Relaxed structures from a DFT study of these cases:
- MoCl5 adsorbed on a full inhibitor layer of (tert-butyl)(dimethylamino)dimethylsilane (bound by SiMe2(tBu)(NMe2) + H* → SiC6H15* + C2H7N; 2.1 per nm²) on amorphous SiO2 with 4.1 OH per nm²
- the reaction O-H* + MoCl5 → O-MoCl4* + HCl at a full inhibitor layer of (tert-butyl)(dimethylamino)dimethylsilane (bound by SiMe2(tBu)(NMe2) + H* → SiC6H15* + C2H7N; 2.1 per nm²) on amorphous SiO2 with 4.1 OH per nm²
- the reaction O-[C6H15Si]* + MoCl5 → O-MoCl4* + [C6H15Si]Cl at a full inhibitor layer of (tert-butyl)(dimethylamino)dimethylsilane (bound by SiMe2(tBu)(NMe2) + H* → SiC6H15* + C2H7N; 2.1 per nm²) on amorphous SiO2 with 4.1 OH per nm²
- MoCl5 adsorbed on a full inhibitor layer of (tert-butyl)(dimethylamino)dimethylsilane (bound by SiMe2(tBu)(NMe2) + H* → SiC6H15* + C2H7N; 2.1 per nm²), less one molecule per cell, on amorphous SiO2 with 4.1 OH per nm²
- the reaction O-H* + MoCl5 → O-MoCl4* + HCl at a full inhibitor layer of (tert-butyl)(dimethylamino)dimethylsilane (bound by SiMe2(tBu)(NMe2) + H* → SiC6H15* + C2H7N; 2.1 per nm²), less one molecule per cell, on amorphous SiO2 with 4.1 OH per nm²
- the reaction O-[C6H15Si]* + MoCl5 → O-MoCl4* + [C6H15Si]Cl at a full inhibitor layer of (tert-butyl)(dimethylamino)dimethylsilane (bound by SiMe2(tBu)(NMe2) + H* → SiC6H15* + C2H7N; 2.1 per nm²), less one molecule per cell, on amorphous SiO2 with 4.1 OH per nm²

They can include metastable forms and reference structures, such as a clean host or a free molecule. Learned potentials proposed many of the starting structures, and made any amorphous part.

A slab (C18H54O60Si32), relaxed in r2SCAN+rVV10 with the first 34 atoms held:
164
Lattice="12.0481 0 0 -0.1842 12.0409 0 0 0 27.5" pbc="T T F"
H 6.495 8.504 6
H 1.397 2.37 6.221
H 5.891 4.253 6.189
H 11.44 11.547 6.235
O 0.269 11.591 6.618
O 0.771 2.226 6.933
O 8.161 3.645 7.092
H 10.633 4.226 7.212
Si 6.606 3.958 7.436
Si 6.571 8.685 7.449
Si 0.771 0.764 7.654
O 7.192 10.182 7.743
H 2.94 4.14 7.884
Si 9.444 3.98 8.027
O 5.941 2.668 8.148
O 7.549 7.546 8.092
O 5.076 8.57 8.086
O 2.237 0.405 8.21
O 6.488 5.182 8.481
O 9.145 0.083 8.704
O 11.695 0.874 8.784
O 9.067 5.368 8.81
O 3.884 10.753 8.875
O 9.703 2.679 8.951
Si 7.654 6.183 8.968
Si 7.948 10.878 9
Si 3.326 0.06 9.347
Si 10.2 1.178 9.301
Si 4.285 9.267 9.312
O 8.806 9.659 9.647
O 2.968 8.441 9.835
O 6.863 11.426 10.101
O 5.329 9.28 10.562
O 2.308 11.819 10.685
Si 3.01 4.298 9.326
O 3.047 5.895 9.443
O 4.475 1.158 9.663
Si 5.358 2.515 9.661
O 4.368 3.735 9.992
O 1.788 3.615 10.146
O 7.272 6.472 10.5
Si 2.869 7.015 10.561
O 6.534 2.644 10.778
O 10.329 1.099 10.909
O 1.424 6.767 11.25
Si 9.212 9.485 11.213
O 10.68 10.037 11.527
O 11.729 3.266 11.564
O 4.149 7.031 11.574
Si 1.298 3.319 11.666
O 9.018 7.963 11.691
Si 7.105 11.468 11.729
O 9.03 3.173 11.785
Si 10.444 2.362 11.933
Si 7.683 7.078 11.922
Si 4.985 8.394 11.919
Si 7.584 2.456 11.994
Si 1.984 0.292 12.118
O 7.886 0.873 12.072
O 8.198 10.363 12.099
O 1.966 1.925 12.201
O 0.299 11.839 12.373
O 6.424 7.948 12.531
O 1.72 4.572 12.639
Si 1.19 6.119 12.723
O 5.935 11.201 12.827
O 4.017 9.233 12.899
Si 11.387 10.642 12.851
O 8.023 5.909 12.966
O 2.733 11.583 13.207
O 11.727 6.133 13.299
O 10.699 1.857 13.437
O 0.191 9.384 13.409
O 7.043 2.842 13.477
O 1.95 7.207 13.678
Si 3.334 10.271 13.94
O 10.362 11.312 13.938
Si 1.133 8.461 14.356
Si 10.221 0.773 14.538
Si 8.396 6.06 14.54
Si 5.902 11.298 14.475
O 9.717 6.985 14.692
H 1.541 0.784 14.774
O 8.657 1.104 14.815
Si 7.265 1.926 14.818
Si 11.252 6.51 14.834
H 6.632 7.388 14.783
O 6.102 0.819 14.878
O 2.264 9.486 14.879
O 4.453 10.785 14.958
H 4.38 3.993 15.235
O 8.802 4.652 15.214
O 7.136 6.746 15.294
O 6.988 10.418 15.266
O 0.125 7.739 15.399
H 8.128 4.093 15.653
H 5.318 5.409 15.722
C 1.737 1.077 15.805
H 1.923 2.154 15.804
H 10.658 4.672 15.819
O 11.431 5.257 15.835
O 10.967 0.99 15.938
H 2.648 0.563 16.115
O 7.102 2.878 16.122
C 4.773 4.544 16.096
H 4.726 8.621 16.168
H 9.537 9.331 16.228
H 11.803 10.267 16.256
H 3.915 4.901 16.673
Si 0.266 0.605 16.835
H 4.461 1.395 16.764
H 8.56 8.009 16.86
Si 7.321 10.164 16.9
H 5.771 7.44 16.974
C 8.808 9.06 16.995
Si 5.83 3.406 17.117
C 5.121 8.298 17.134
C 0.04 10.812 17.158
H 8.878 0.151 17.287
H 4.393 10.997 17.387
H 7.167 0.52 17.499
H 11.97 3.526 17.532
H 1.014 10.436 17.479
C 4.782 1.967 17.634
H 7.464 5.917 17.582
H 4.266 7.961 17.734
C 7.749 11.805 17.673
H 1.601 3.153 17.897
H 8.62 4.607 17.865
C 5.849 9.426 17.871
H 11.356 10.555 17.926
H 9.287 9.173 17.971
H 3.885 2.348 18.131
H 5.279 1.289 18.324
C 0.575 3.033 18.254
C 7.769 5.144 18.291
C 4.831 10.505 18.257
H 10.113 1.941 18.433
C 0.211 1.559 18.464
C 6.619 4.195 18.644
H 5.162 5.824 18.785
H 4.012 10.045 18.823
H 7.856 11.692 18.755
H 5.279 11.267 18.897
H 2.234 0.886 18.994
H 7.121 8.022 18.982
C 10.859 1.475 19.079
H 7.883 2.454 19.07
H 0.49 3.577 19.202
H 8.124 5.646 19.198
C 6.433 8.847 19.172
H 10.549 0.441 19.255
C 1.228 0.92 19.422
C 5.525 4.984 19.379
C 7.162 3.103 19.576
H 4.667 4.355 19.639
H 0.763 11.939 19.691
H 5.618 8.461 19.796
H 6.961 9.603 19.761
H 10.838 1.995 20.045
H 6.365 2.473 19.978
H 1.285 1.503 20.349
H 5.927 5.391 20.314
H 7.676 3.567 20.425

A slab (C18Cl5H54MoO60Si32, net moment 1 μB), relaxed in r2SCAN+rVV10 with the first 34 atoms held:
170
Lattice="12.0481 0 0 -0.1842 12.0409 0 0 0 30" pbc="T T F"
H 6.495 8.504 6
H 1.397 2.37 6.221
H 5.891 4.253 6.189
H 11.44 11.547 6.235
O 0.269 11.591 6.618
O 0.771 2.226 6.933
O 8.161 3.645 7.092
H 10.633 4.226 7.212
Si 6.606 3.958 7.436
Si 6.571 8.685 7.449
Si 0.771 0.764 7.654
O 7.192 10.182 7.744
H 2.94 4.14 7.884
Si 9.444 3.98 8.027
O 5.941 2.668 8.148
O 7.549 7.546 8.092
O 5.076 8.57 8.086
O 2.237 0.405 8.21
O 6.488 5.182 8.481
O 9.145 0.083 8.704
O 11.695 0.874 8.784
O 9.067 5.368 8.81
O 3.884 10.753 8.875
O 9.703 2.679 8.951
Si 7.654 6.183 8.968
Si 7.948 10.878 9.001
Si 3.326 0.06 9.346
Si 10.2 1.178 9.301
Si 4.285 9.267 9.312
O 8.806 9.659 9.647
O 2.968 8.441 9.835
O 6.863 11.426 10.101
O 5.329 9.28 10.562
O 2.308 11.819 10.685
Si 3.021 4.306 9.327
O 3.061 5.901 9.453
O 4.477 1.157 9.662
Si 5.364 2.511 9.661
O 4.373 3.731 9.996
O 1.787 3.639 10.143
O 7.295 6.48 10.503
Si 2.864 7.021 10.57
O 6.557 2.636 10.762
O 10.327 1.079 10.913
O 1.405 6.764 11.241
Si 9.195 9.488 11.219
O 10.656 10.076 11.503
O 11.748 3.235 11.57
O 4.129 7.045 11.597
Si 1.318 3.33 11.664
O 9.022 7.967 11.725
Si 7.097 11.477 11.725
O 9.062 3.162 11.791
Si 10.467 2.328 11.939
Si 7.678 7.08 11.941
Si 4.985 8.403 11.93
Si 7.597 2.456 11.99
Si 1.976 0.326 12.104
O 7.898 0.875 12.091
O 8.174 10.358 12.101
O 2.019 1.956 12.191
O 0.254 11.957 12.307
O 6.422 7.944 12.523
O 1.708 4.587 12.642
Si 1.166 6.125 12.718
Si 11.368 10.741 12.793
O 5.895 11.228 12.78
O 8.005 5.865 12.946
O 4.015 9.263 12.89
O 2.676 11.591 13.2
O 11.695 6.085 13.315
O 0.257 9.524 13.312
O 10.691 1.932 13.496
O 7.064 2.9 13.453
O 1.881 7.239 13.667
Si 3.328 10.302 13.927
O 10.321 11.399 13.865
H 9.864 3.77 14.022
Si 1.112 8.551 14.285
Si 8.554 5.673 14.445
Si 5.885 11.344 14.428
Si 10.225 0.81 14.608
O 9.306 4.216 14.671
O 9.646 6.839 14.729
O 6.157 0.861 14.791
Si 7.261 2.025 14.834
Si 11.229 6.597 14.804
O 8.688 1.249 14.91
O 2.282 9.482 14.861
O 4.425 10.88 14.923
H 4.202 4.079 15.005
H 1.302 11.852 15.117
O 6.933 10.424 15.21
O -0.005 7.913 15.265
O 7.422 5.708 15.571
H 5.103 5.429 15.701
H 7.136 4.816 15.834
H 10.749 10.03 15.803
C 4.533 4.535 15.944
O 11.588 5.472 15.916
O 11.005 0.882 16.005
H 4.404 8.536 15.984
H 4.108 1.391 16.094
O 6.917 2.98 16.093
H 9.684 3.858 16.137
H 9.054 8.738 16.118
C 1.593 0.05 16.174
H 1.953 1.073 16.242
H 3.636 4.848 16.479
H 5.718 7.477 16.497
H 2.158 11.428 16.603
Cl 1.382 3.476 16.847
H 7.816 7.674 16.768
Si 7.069 10.011 16.841
C 11.049 10.265 16.821
Si 5.461 3.269 16.948
C 4.946 8.162 16.853
C 8.301 8.641 16.893
Si 11.804 11.94 16.976
C 4.47 1.716 17.067
H 11.694 9.465 17.181
H 4.021 10.808 17.183
H 8.538 11.971 17.312
Cl 9.948 3.607 17.443
H 4.24 7.575 17.45
H 10.151 10.241 17.436
H 5.028 0.891 17.505
H 7.038 0.314 17.613
H 3.603 1.903 17.702
Mo 0.044 5.188 17.683
C 5.523 9.303 17.698
C 7.606 11.57 17.714
Cl 1.799 6.598 17.834
H 8.813 8.619 17.854
H 6.186 5.944 18.141
C 4.42 10.299 18.057
H 7.697 5.03 18.182
Cl 10.665 6.855 18.423
H 3.593 9.769 18.546
C 5.914 3.852 18.683
C 6.724 5.15 18.661
H 1.301 2.036 18.826
H 4.778 11.054 18.762
H 7.744 11.394 18.783
C 0.078 0.209 18.867
H 2.232 0.538 18.915
H 7.632 2.508 18.9
H 6.802 7.957 18.897
H 3.996 4.89 18.951
C 6.04 8.722 19.031
H 0.956 10.324 19.066
C 1.314 1.032 19.246
H 10.7 1.838 19.158
H 9.981 0.234 19.281
C 6.704 2.762 19.418
C 4.599 4.118 19.438
H 11.278 10.218 19.43
C 10.875 0.82 19.499
H 6.119 1.845 19.533
H 3.983 3.22 19.535
C 0.108 10.859 19.505
H 5.202 8.261 19.566
H 6.905 5.492 19.687
H 6.45 9.501 19.68
Cl 0.059 4.26 19.758
H 1.367 1.127 20.337
H 6.969 3.109 20.423
H 4.827 4.471 20.45
H 10.991 0.853 20.589
H 0.328 10.998 20.569

A slab (C18Cl4H53MoO60Si32, net moment 1 μB), relaxed in r2SCAN+rVV10 with the first 34 atoms held:
168
Lattice="12.0481 0 0 -0.1842 12.0409 0 0 0 30" pbc="T T F"
H 6.495 8.504 6
H 1.397 2.37 6.221
H 5.891 4.253 6.189
H 11.44 11.547 6.235
O 0.269 11.591 6.618
O 0.771 2.226 6.933
O 8.161 3.645 7.092
H 10.633 4.226 7.212
Si 6.606 3.958 7.436
Si 6.571 8.685 7.449
Si 0.771 0.764 7.654
O 7.192 10.182 7.744
H 2.94 4.14 7.884
Si 9.444 3.98 8.027
O 5.941 2.668 8.148
O 7.549 7.546 8.092
O 5.076 8.57 8.086
O 2.237 0.405 8.21
O 6.488 5.182 8.481
O 9.145 0.083 8.704
O 11.695 0.874 8.784
O 9.067 5.368 8.81
O 3.884 10.753 8.875
O 9.703 2.679 8.951
Si 7.654 6.183 8.968
Si 7.948 10.878 9.001
Si 3.326 0.06 9.346
Si 10.2 1.178 9.301
Si 4.285 9.267 9.312
O 8.806 9.659 9.647
O 2.968 8.441 9.835
O 6.863 11.426 10.101
O 5.329 9.28 10.562
O 2.308 11.819 10.685
Si 3.008 4.314 9.329
O 3 5.906 9.485
O 4.467 1.168 9.664
Si 5.355 2.523 9.659
O 4.372 3.751 9.985
O 1.792 3.624 10.152
O 7.318 6.474 10.513
Si 2.845 7.035 10.601
O 6.54 2.659 10.766
O 10.334 1.077 10.905
Si 9.212 9.494 11.213
O 1.405 6.795 11.33
O 10.69 10.057 11.469
O 11.749 3.262 11.56
O 4.127 7.049 11.606
O 9.061 3.184 11.737
Si 1.319 3.336 11.675
O 9.032 7.981 11.733
Si 7.114 11.489 11.717
Si 10.462 2.351 11.895
Si 4.993 8.405 11.931
Si 7.6 2.484 11.975
Si 7.698 7.079 11.957
Si 1.997 0.325 12.117
O 7.888 0.9 12.075
O 8.212 10.391 12.091
O 2.013 1.959 12.208
O 0.282 11.939 12.322
O 6.43 7.945 12.521
O 1.714 4.587 12.664
Si 1.187 6.127 12.802
Si 11.391 10.713 12.77
O 5.909 11.218 12.759
O 4.008 9.268 12.88
O 8.055 5.893 12.978
O 2.714 11.63 13.238
O 0.288 9.498 13.284
O 10.673 1.91 13.428
O 7.112 2.944 13.45
O 11.744 6.046 13.483
O 1.884 7.248 13.758
O 10.315 11.35 13.821
H 9.883 3.762 13.936
Si 3.366 10.315 13.938
Si 1.129 8.59 14.324
Si 5.925 11.378 14.403
Si 10.195 0.778 14.505
Si 8.621 5.618 14.469
O 6.1 0.913 14.71
O 9.478 4.25 14.655
O 8.66 1.184 14.834
Si 7.267 2.019 14.803
H 4.656 4.106 14.757
O 9.651 6.847 14.827
Si 11.231 6.648 14.914
O 2.296 9.535 14.877
O 4.504 10.83 14.929
H 1.596 2.564 15.139
O 7.089 10.588 15.157
O -0.048 8.039 15.317
O 7.458 5.598 15.564
H 0.183 3.463 15.708
H 1.801 11.882 15.727
C 4.581 4.44 15.798
H 4.983 5.452 15.849
O 11.004 0.859 15.866
H 7.306 4.707 15.918
H 5.144 8.503 15.866
H 3.926 1.463 16.039
C 0.993 2.801 16.021
O 6.943 2.902 16.117
H 3.521 4.482 16.051
O 11.682 5.76 16.244
H 9.85 10.12 16.152
H 6.57 7.554 16.309
H 9.107 8.53 16.345
H 1.63 3.361 16.71
C 5.731 8.125 16.706
H 0.706 10.916 16.718
C 1.261 11.855 16.674
Si 0.282 1.253 16.781
C 9.151 9.537 16.758
Si 7.48 10.333 16.774
Si 5.454 3.212 16.892
C 4.352 1.716 17.01
Cl 2.381 6.767 17.025
H 8.566 0.55 17.31
H 5.093 7.428 17.261
H 4.424 10.514 17.281
H 4.819 0.819 17.413
H 6.822 0.497 17.548
H 2.009 11.836 17.469
C 6.184 9.253 17.635
H 3.526 1.977 17.679
C 7.56 11.969 17.66
Mo 0.192 6.637 17.778
H 9.557 9.466 17.769
H 9.777 2.315 17.975
H 6.74 5.751 18.011
H 11.024 3.547 18.129
C 4.959 10.046 18.108
H 7.923 4.456 18.23
H 10.169 11.849 18.445
C 11.729 1.511 18.543
Cl 0.345 8.77 18.475
C 10.658 2.609 18.552
C 5.865 3.837 18.626
C 6.989 4.876 18.612
H 4.258 5.332 18.611
Cl 10.068 6.557 18.592
H 7.691 7.983 18.6
H 4.257 9.364 18.604
H 7.702 11.798 18.73
H 5.23 10.82 18.832
C 6.861 8.637 18.87
H 1.393 2.791 19.047
C 11.14 0.204 19.087
H 7.222 2.214 19.175
C 4.593 4.476 19.202
H 11.725 11.476 19.188
H 3.763 3.765 19.261
C 0.872 1.909 19.423
H 6.132 8.035 19.425
H 1.6 1.096 19.5
C 6.295 2.671 19.526
Cl 0.858 5.367 19.485
H 5.533 1.891 19.592
H 10.33 2.821 19.577
H 7.185 5.224 19.633
H 7.242 9.401 19.556
H 10.709 0.37 20.081
H 4.786 4.831 20.221
H 0.532 2.142 20.439
H 6.476 3.043 20.542

A slab (C18Cl5H54MoO60Si32, net moment 1 μB), relaxed in r2SCAN+rVV10 with the first 34 atoms held:
170
Lattice="12.0481 0 0 -0.1842 12.0409 0 0 0 30" pbc="T T F"
H 6.495 8.504 6
H 1.397 2.37 6.221
H 5.891 4.253 6.189
H 11.44 11.547 6.235
O 0.269 11.591 6.618
O 0.771 2.226 6.933
O 8.161 3.645 7.092
H 10.633 4.226 7.212
Si 6.606 3.958 7.436
Si 6.571 8.685 7.449
Si 0.771 0.764 7.654
O 7.192 10.182 7.744
H 2.94 4.14 7.884
Si 9.444 3.98 8.027
O 5.941 2.668 8.148
O 7.549 7.546 8.092
O 5.076 8.57 8.086
O 2.237 0.405 8.21
O 6.488 5.182 8.481
O 9.145 0.083 8.704
O 11.695 0.874 8.784
O 9.067 5.368 8.81
O 3.884 10.753 8.875
O 9.703 2.679 8.951
Si 7.654 6.183 8.968
Si 7.948 10.878 9.001
Si 3.326 0.06 9.346
Si 10.2 1.178 9.301
Si 4.285 9.267 9.312
O 8.806 9.659 9.647
O 2.968 8.441 9.835
O 6.863 11.426 10.101
O 5.329 9.28 10.562
O 2.308 11.819 10.685
Si 3.038 4.298 9.326
O 3.095 5.895 9.44
O 4.483 1.154 9.666
Si 5.381 2.504 9.68
O 4.389 3.726 10.002
O 1.805 3.631 10.144
O 7.245 6.448 10.497
Si 2.861 7.012 10.55
O 6.531 2.619 10.846
O 10.31 1.072 10.91
O 1.385 6.744 11.169
Si 9.217 9.448 11.198
O 11.719 3.229 11.512
O 10.695 9.992 11.464
Si 1.28 3.319 11.645
O 4.115 7.047 11.594
O 8.999 7.925 11.662
Si 7.117 11.424 11.737
O 9.049 3.124 11.848
Si 7.628 7.09 11.908
Si 4.95 8.417 11.918
Si 10.467 2.312 11.957
Si 1.975 0.313 12.108
O 7.891 0.823 12.104
Si 7.603 2.405 12.056
O 8.228 10.335 12.098
O 1.976 1.947 12.203
O 0.273 11.88 12.262
O 6.408 8.018 12.482
O 1.624 4.587 12.63
Si 1.08 6.133 12.642
Si 11.428 10.638 12.748
O 3.97 9.277 12.868
O 5.976 11.126 12.864
O 7.867 5.959 13.023
O 11.601 6.186 13.173
O 0.318 9.424 13.239
O 2.667 11.611 13.248
O 10.816 1.816 13.451
O 7.157 2.738 13.593
O 1.874 7.189 13.599
H 3.615 5.424 13.795
Si 3.308 10.292 13.945
O 10.436 11.253 13.883
H 5.325 5.456 14.169
Si 1.116 8.472 14.269
H 4.925 2.75 14.479
Si 5.956 11.169 14.515
Si 10.436 0.699 14.57
C 4.332 5.642 14.584
Si 8.173 6.387 14.57
O 9.577 7.201 14.56
Si 11.075 6.616 14.681
H 3.202 2.599 14.76
H 4.26 6.696 14.85
O 8.885 1.024 14.902
Si 7.473 1.802 14.918
H 6.91 8.208 14.923
O 2.263 9.441 14.864
O 4.446 10.802 14.944
O 6.363 0.643 14.993
O 6.98 7.276 15.177
O 0.007 7.799 15.231
C 4.164 2.766 15.256
O 6.923 10.137 15.312
H 2.127 0.526 15.459
H 1.261 3.959 15.492
H 7.821 4.31 15.457
O 8.429 5.066 15.454
O 11.149 5.38 15.7
O 11.33 0.798 15.9
H 10.317 4.91 15.862
H 1.89 6.418 15.903
H 11.231 9.977 15.906
H 4.337 1.951 15.952
Si 4.049 4.462 15.977
O 7.274 2.79 16.183
C 2.028 0.202 16.496
H 9.312 8.704 16.483
H 4.288 8.924 16.502
C 1.472 3.787 16.552
H 2.371 11.294 16.603
H 1.752 2.744 16.676
C 2.073 6.177 16.947
C 11.621 10.23 16.889
Si 7.25 9.995 16.988
Si 0.064 12.014 17.009
H 2.555 0.925 17.12
H 0.536 3.962 17.085
C 2.552 4.736 17.093
H 5.361 7.636 17.067
H 0.412 9.567 17.101
H 8.845 11.905 17.18
Cl 5.731 5.024 17.258
H 2.803 6.888 17.333
H 8.117 7.691 17.3
C 8.545 8.691 17.255
H 7.343 0.376 17.378
C 4.812 8.526 17.372
Cl 9.689 2.913 17.479
H 1.132 6.316 17.487
H 4.579 11.36 17.452
H 10.838 9.992 17.607
C 7.877 11.628 17.596
C 5.718 9.568 18.021
Mo 7.493 3.319 18.056
H 4.054 8.225 18.104
H 9.027 8.888 18.216
C 4.892 10.816 18.346
Cl 5.552 2.133 18.482
C 2.812 4.453 18.573
H 3.223 3.458 18.749
H 7.979 11.585 18.682
H 11.957 2.585 18.84
C 0.143 0.409 18.865
H 1.589 2.037 18.869
H 3.986 10.519 18.887
H 3.505 5.179 19.002
Cl 8.105 5.31 18.978
H 5.442 11.505 18.987
H 10.067 0.82 19.126
H 1.867 4.526 19.121
H 1.992 11.643 19.141
C 0.584 1.824 19.231
H 6.717 8.018 19.214
H 0.717 10.429 19.34
H 10.302 11.156 19.335
C 6.235 8.987 19.351
C 10.828 0.139 19.5
C 0.975 11.477 19.505
H 6.943 9.653 19.853
H 5.388 8.844 20.031
Cl 8.09 2.352 20.056
H 0.604 1.931 20.322
H 10.895 0.289 20.584
H 0.986 11.646 20.587

A slab (C12Cl4H39MoO60Si31, net moment 1 μB), relaxed in r2SCAN+rVV10 with the first 34 atoms held:
147
Lattice="12.0481 0 0 -0.1842 12.0409 0 0 0 30" pbc="T T F"
H 6.495 8.504 6
H 1.397 2.37 6.221
H 5.891 4.253 6.189
H 11.44 11.547 6.235
O 0.269 11.591 6.618
O 0.771 2.226 6.933
O 8.161 3.645 7.092
H 10.633 4.226 7.212
Si 6.606 3.958 7.436
Si 6.571 8.685 7.449
Si 0.771 0.764 7.654
O 7.192 10.182 7.744
H 2.94 4.14 7.884
Si 9.444 3.98 8.027
O 5.941 2.668 8.148
O 7.549 7.546 8.092
O 5.076 8.57 8.086
O 2.237 0.405 8.21
O 6.488 5.182 8.481
O 9.145 0.083 8.704
O 11.695 0.874 8.784
O 9.067 5.368 8.81
O 3.884 10.753 8.875
O 9.703 2.679 8.951
Si 7.654 6.183 8.968
Si 7.948 10.878 9.001
Si 3.326 0.06 9.346
Si 10.2 1.178 9.301
Si 4.285 9.267 9.312
O 8.806 9.659 9.647
O 2.968 8.441 9.835
O 6.863 11.426 10.101
O 5.329 9.28 10.562
O 2.308 11.819 10.685
Si 3.016 4.304 9.324
O 3.06 5.9 9.444
O 4.474 1.158 9.661
Si 5.355 2.514 9.655
O 4.37 3.736 9.993
O 1.792 3.626 10.14
O 7.295 6.466 10.508
Si 2.866 7.018 10.561
O 6.539 2.643 10.76
O 10.324 1.1 10.907
O 1.409 6.77 11.227
Si 9.183 9.483 11.224
O 11.72 3.28 11.523
O 10.646 10.045 11.537
O 4.131 7.038 11.589
Si 1.287 3.325 11.652
O 9.011 7.963 11.727
Si 7.091 11.486 11.726
O 9.032 3.182 11.773
Si 10.447 2.373 11.917
Si 7.687 7.056 11.947
Si 4.989 8.393 11.926
Si 7.589 2.463 11.971
Si 1.963 0.297 12.109
O 7.902 0.884 12.067
O 8.155 10.354 12.104
O 1.95 1.932 12.19
O 0.269 11.858 12.328
O 6.416 7.91 12.533
O 1.676 4.581 12.635
Si 1.144 6.128 12.695
Si 11.377 10.661 12.839
O 5.892 11.285 12.801
O 4.034 9.249 12.907
O 8.041 5.857 12.958
O 11.661 6.156 13.237
O 2.679 11.57 13.209
O 10.743 1.875 13.415
O 7.02 2.865 13.444
O 0.201 9.418 13.391
O 1.893 7.2 13.673
Si 3.322 10.277 13.942
O 10.372 11.335 13.942
Si 1.102 8.47 14.352
Si 10.265 0.804 14.528
Si 8.498 5.677 14.5
Si 5.876 11.37 14.451
O 9.12 4.181 14.734
H 1.761 0.896 14.832
O 8.696 1.137 14.793
Si 7.314 1.96 14.765
Si 11.283 6.444 14.821
O 6.129 0.886 14.884
O 9.692 6.716 14.867
O 2.267 9.461 14.874
O 4.429 10.857 14.937
H 6.402 6.212 15.034
O 6.992 10.488 15.184
H 11.584 4.319 15.413
O 0.041 7.762 15.36
O 7.22 5.947 15.46
H 9.294 4.041 15.681
O 11.785 5.203 15.734
H 1.821 2.364 15.8
O 11.02 1.054 15.916
C 1.796 1.273 15.853
H 4.79 8.706 16.024
H 9.56 9.371 16.036
O 7.162 2.887 16.13
H 11.878 10.364 16.097
H 2.744 0.939 16.283
H 8.558 8.037 16.6
H 5.963 7.546 16.678
Si 0.329 0.664 16.817
C 8.838 9.071 16.799
Si 7.369 10.196 16.795
C 5.243 8.324 16.938
C 0.148 10.853 17.019
H 8.843 0.262 17.199
H 1.139 10.474 17.276
H 4.429 10.989 17.314
H 7.094 0.456 17.488
H 4.447 7.855 17.529
C 7.766 11.826 17.604
H 11.766 3.492 17.733
Cl 4.837 2.208 17.834
H 9.34 9.097 17.769
C 5.917 9.432 17.752
H 11.499 10.536 17.797
Mo 6.853 3.342 17.857
Cl 8.953 4.431 17.91
H 1.452 3.252 17.986
C 4.874 10.478 18.169
Cl 5.803 5.246 18.318
C 0.46 3.016 18.377
C 0.237 1.506 18.501
H 10.116 1.711 18.593
H 4.062 9.984 18.717
H 7.919 11.688 18.676
H 7.209 8.002 18.809
H 5.299 11.235 18.832
H 2.339 1.033 18.927
C 6.504 8.807 19.03
C 10.927 1.253 19.162
H 10.71 0.186 19.267
C 1.349 0.903 19.374
H 0.375 3.487 19.363
H 5.694 8.381 19.634
H 1.011 11.877 19.552
H 7.015 9.547 19.652
Cl 7.387 2.375 19.811
H 10.911 1.694 20.166
H 1.365 1.402 20.349

A molecule (C6ClH15Si), relaxed in r2SCAN+rVV10:
23
C6ClH15Si
Si 0.91 -0.319 -0.549
C 0.472 -0.244 -2.357
H 0.026 0.72 -2.613
H -0.232 -1.03 -2.633
H 1.369 -0.37 -2.967
C 2.225 0.931 -0.136
H 1.872 1.948 -0.321
H 3.108 0.766 -0.756
H 2.533 0.863 0.908
C -0.217 -0.301 2.034
C -0.611 -0.148 0.561
C -1.653 -1.212 0.202
C -1.215 1.247 0.342
H -1.104 -0.189 2.668
H 0.215 -1.283 2.235
H 0.505 0.457 2.344
H -1.26 -2.222 0.335
H -2.531 -1.107 0.85
H -1.995 -1.115 -0.831
H -0.517 2.043 0.611
H -1.527 1.402 -0.694
H -2.104 1.367 0.971
Cl 1.733 -2.204 -0.205
